Relaxed structures: Fm-3m NiSi2(111) on P63/mmc Mg(0001)

9 cells of NiSi2(111) on 13 of Mg(0001), with [01-1] along [7-5-20]; the film is strained by −0.6% and −0.6% in the plane and +0.6% along its normal. The learned potential PET-MAD placed the film on the substrate, for up to three pairs of terminations. DFT then relaxed up to 6 Å on each side of the interface, with the rest of the substrate held and the rest of the film rigid, and the same atoms of each slab alone.

The interface (65 Mg, 36 Ni and 72 Si atoms), relaxed in r2SCAN+rVV10:
173
Lattice="-3.1418 10.8834 0 -7.8544 -8.1625 0 0 0 38.4" pbc="T T F"
Mg -7.854 -4.534 7.558
Mg -4.713 -4.534 7.558
Mg -9.425 -1.814 7.558
Mg -6.283 -1.814 7.558
Mg -3.142 -1.814 7.558
Mg -7.854 0.907 7.558
Mg -4.713 0.907 7.558
Mg -1.571 0.907 7.558
Mg -9.425 3.628 7.558
Mg -6.283 3.628 7.558
Mg -3.142 3.628 7.558
Mg -4.713 6.349 7.558
Mg -3.142 9.07 7.558
Mg -7.853 -6.35 10.175
Mg -6.282 -3.629 10.175
Mg -7.853 -0.908 10.175
Mg -4.711 -0.908 10.175
Mg -1.57 -0.908 10.175
Mg -9.424 1.813 10.175
Mg -6.282 1.813 10.175
Mg -3.14 1.813 10.175
Mg -7.853 4.534 10.175
Mg -4.711 4.534 10.175
Mg -1.57 4.534 10.175
Mg -6.282 7.254 10.175
Mg -3.14 7.254 10.175
Mg -7.854 -4.535 12.772
Mg -4.713 -4.535 12.772
Mg -9.425 -1.814 12.772
Mg -6.284 -1.814 12.772
Mg -3.142 -1.814 12.772
Mg -7.854 0.907 12.772
Mg -4.713 0.907 12.772
Mg -1.571 0.907 12.772
Mg -9.425 3.628 12.772
Mg -6.284 3.628 12.772
Mg -3.142 3.628 12.772
Mg -4.713 6.349 12.772
Mg -3.142 9.069 12.772
Mg -7.869 -6.338 15.174
Mg -6.296 -3.57 15.314
Mg -1.557 -0.954 15.293
Mg -9.405 1.795 15.306
Mg -3.193 1.806 15.321
Mg -7.825 4.594 15.294
Mg -1.644 4.562 15.306
Mg -7.891 -0.878 15.418
Mg -4.727 -0.927 15.418
Mg -6.275 1.831 15.417
Mg -4.723 4.553 15.443
Mg -6.279 7.262 15.438
Mg -3.159 7.255 15.439
Mg -7.968 -4.612 17.594
Mg -1.458 0.863 17.602
Mg -9.441 3.763 17.578
Mg -4.904 -4.226 17.98
Mg -9.524 -2.069 18.014
Mg -6.513 -1.742 18.022
Mg -2.882 -1.741 18.006
Mg -4.66 0.712 18.026
Mg -7.697 1.094 18.027
Mg -3.316 3.345 18.011
Mg -6.478 3.885 18.019
Mg -2.809 9.091 17.983
Mg -4.719 6.383 18.161
Si -4.713 -1.475 20.019
Si -8.426 -0.562 20.02
Si -5.761 2.196 20.02
Si -7.317 -4.163 20.052
Si -2.146 1.296 20.052
Si -9.443 3.039 20.051
Si -3.17 4.956 20.092
Si -6.777 5.771 20.093
Si -4.263 8.499 20.092
Ni -7.87 -6.29 20.844
Ni -5.226 -3.578 20.838
Ni -6.304 0.061 20.772
Ni -9.996 0.944 20.84
Ni -3.683 2.822 20.849
Ni -8.909 -2.639 20.855
Ni -2.669 -0.84 20.855
Ni -7.326 3.663 20.858
Ni -4.735 6.417 20.931
Si -5.771 -5.7 21.524
Si -6.808 -2.056 21.532
Si -0.559 -0.237 21.523
Si -4.219 0.688 21.535
Si -7.884 1.556 21.532
Si -1.573 3.397 21.531
Si -3.169 -2.955 21.587
Si -5.252 4.293 21.591
Si -2.634 7.015 21.587
Si -7.883 -6.316 23.106
Si -5.261 -3.601 23.114
Si -8.925 -2.682 23.123
Si -2.657 -0.871 23.123
Si -6.312 0.034 23.077
Si -9.984 0.937 23.116
Si -3.69 2.765 23.121
Si -7.354 3.654 23.125
Si -4.742 6.384 23.178
Ni -5.788 -5.719 23.902
Ni -3.178 -2.989 23.932
Ni -6.829 -2.082 23.897
Ni -0.558 -0.273 23.901
Ni -4.227 0.643 23.898
Ni -7.885 1.533 23.898
Ni -1.594 3.358 23.906
Ni -5.266 4.258 23.934
Ni -2.642 6.985 23.931
Si -7.355 -4.203 24.676
Si -4.745 -1.473 24.683
Si -8.401 -0.577 24.683
Si -2.125 1.242 24.675
Si -5.795 2.142 24.684
Si -9.457 3.049 24.675
Si -3.165 4.864 24.688
Si -6.842 5.772 24.686
Si -4.219 8.5 24.686
Si -5.797 -5.741 26.238
Si -3.179 -3.021 26.238
Si -6.844 -2.114 26.238
Si -0.56 -0.3 26.238
Si -4.226 0.607 26.238
Si -7.891 1.514 26.238
Si -1.608 3.328 26.238
Si -5.273 4.235 26.238
Si -2.655 6.956 26.238
Ni -7.368 -4.23 27
Ni -4.75 -1.51 27
Ni -8.415 -0.603 27
Ni -2.131 1.211 27
Ni -5.797 2.118 27
Ni -9.462 3.025 27
Ni -3.179 4.839 27
Ni -6.844 5.746 27
Ni -4.226 8.467 27
Si -7.892 -6.346 27.808
Si -5.274 -3.625 27.808
Si -8.939 -2.719 27.808
Si -2.656 -0.905 27.808
Si -6.321 0.002 27.808
Si -9.986 0.909 27.808
Si -3.703 2.723 27.808
Si -7.368 3.63 27.808
Si -4.75 6.351 27.808
Si -7.368 -4.229 29.365
Si -4.75 -1.508 29.365
Si -8.415 -0.601 29.365
Si -2.131 1.213 29.365
Si -5.797 2.12 29.365
Si -9.462 3.026 29.365
Si -3.179 4.84 29.365
Si -6.844 5.747 29.365
Si -4.226 8.468 29.365
Ni -7.891 -6.346 30.098
Ni -5.273 -3.625 30.098
Ni -8.938 -2.719 30.098
Ni -2.655 -0.905 30.098
Ni -6.32 0.002 30.098
Ni -9.986 0.909 30.098
Ni -3.702 2.723 30.098
Ni -7.367 3.63 30.098
Ni -4.749 6.351 30.098
Si -5.798 -5.742 30.866
Si -3.18 -3.021 30.866
Si -6.845 -2.114 30.866
Si -0.562 -0.3 30.866
Si -4.227 0.607 30.866
Si -7.892 1.514 30.866
Si -1.609 3.328 30.866
Si -5.274 4.235 30.866
Si -2.656 6.956 30.866

The strained slab of Fm-3m NiSi2(111) alone (36 Ni and 72 Si atoms), relaxed in r2SCAN+rVV10:
108
Lattice="-3.1418 10.8834 0 -7.8544 -8.1625 0 0 0 24" pbc="T T F"
Si -7.352 -4.164 6.647
Si -4.734 -1.443 6.647
Si -8.4 -0.536 6.647
Si -2.116 1.278 6.647
Si -5.782 2.185 6.647
Si -9.447 3.092 6.647
Si -3.163 4.906 6.647
Si -6.829 5.813 6.647
Si -4.211 8.533 6.647
Ni -7.876 -6.279 7.37
Ni -5.258 -3.558 7.37
Ni -8.923 -2.651 7.37
Ni -2.64 -0.838 7.37
Ni -6.305 0.069 7.37
Ni -9.97 0.976 7.37
Ni -3.687 2.79 7.37
Ni -7.352 3.697 7.37
Ni -4.734 6.418 7.37
Si -5.781 -5.673 8.077
Si -3.163 -2.952 8.077
Si -6.828 -2.046 8.077
Si -0.545 -0.232 8.077
Si -4.21 0.675 8.077
Si -7.875 1.582 8.077
Si -1.592 3.396 8.077
Si -5.257 4.303 8.077
Si -2.639 7.024 8.077
Si -7.876 -6.281 9.648
Si -5.258 -3.56 9.648
Si -8.923 -2.653 9.648
Si -2.64 -0.839 9.648
Si -6.305 0.068 9.648
Si -9.971 0.975 9.648
Si -3.687 2.789 9.648
Si -7.353 3.695 9.648
Si -4.734 6.416 9.648
Ni -5.782 -5.677 10.442
Ni -3.164 -2.956 10.442
Ni -6.829 -2.049 10.442
Ni -0.546 -0.235 10.442
Ni -4.211 0.671 10.442
Ni -7.876 1.578 10.442
Ni -1.593 3.392 10.442
Ni -5.258 4.299 10.442
Ni -2.64 7.02 10.442
Si -7.353 -4.166 11.223
Si -4.735 -1.445 11.223
Si -8.4 -0.538 11.223
Si -2.117 1.276 11.223
Si -5.782 2.182 11.223
Si -9.447 3.089 11.223
Si -3.164 4.903 11.223
Si -6.829 5.81 11.223
Si -4.211 8.531 11.223
Si -5.787 -5.696 12.773
Si -3.168 -2.975 12.773
Si -6.834 -2.068 12.773
Si -0.55 -0.255 12.773
Si -4.216 0.652 12.773
Si -7.881 1.559 12.773
Si -1.597 3.373 12.773
Si -5.263 4.28 12.773
Si -2.645 7.001 12.773
Ni -7.358 -4.185 13.535
Ni -4.739 -1.465 13.535
Ni -8.405 -0.558 13.535
Ni -2.121 1.256 13.535
Ni -5.787 2.163 13.535
Ni -9.452 3.07 13.535
Ni -3.169 4.884 13.535
Ni -6.834 5.791 13.535
Ni -4.216 8.512 13.535
Si -7.882 -6.301 14.342
Si -5.264 -3.58 14.342
Si -8.929 -2.673 14.342
Si -2.646 -0.86 14.342
Si -6.311 0.047 14.342
Si -9.976 0.954 14.342
Si -3.693 2.768 14.342
Si -7.358 3.675 14.342
Si -4.74 6.396 14.342
Si -7.358 -4.184 15.9
Si -4.739 -1.463 15.9
Si -8.405 -0.556 15.9
Si -2.121 1.258 15.9
Si -5.787 2.165 15.9
Si -9.452 3.072 15.9
Si -3.169 4.885 15.9
Si -6.834 5.792 15.9
Si -4.216 8.513 15.9
Ni -7.881 -6.301 16.633
Ni -5.263 -3.58 16.633
Ni -8.928 -2.673 16.633
Ni -2.645 -0.86 16.633
Ni -6.31 0.047 16.633
Ni -9.976 0.954 16.633
Ni -3.692 2.768 16.633
Ni -7.357 3.675 16.633
Ni -4.739 6.396 16.633
Si -5.788 -5.696 17.401
Si -3.17 -2.976 17.401
Si -6.835 -2.069 17.401
Si -0.551 -0.255 17.401
Si -4.217 0.652 17.401
Si -7.882 1.559 17.401
Si -1.599 3.373 17.401
Si -5.264 4.28 17.401
Si -2.646 7.001 17.401
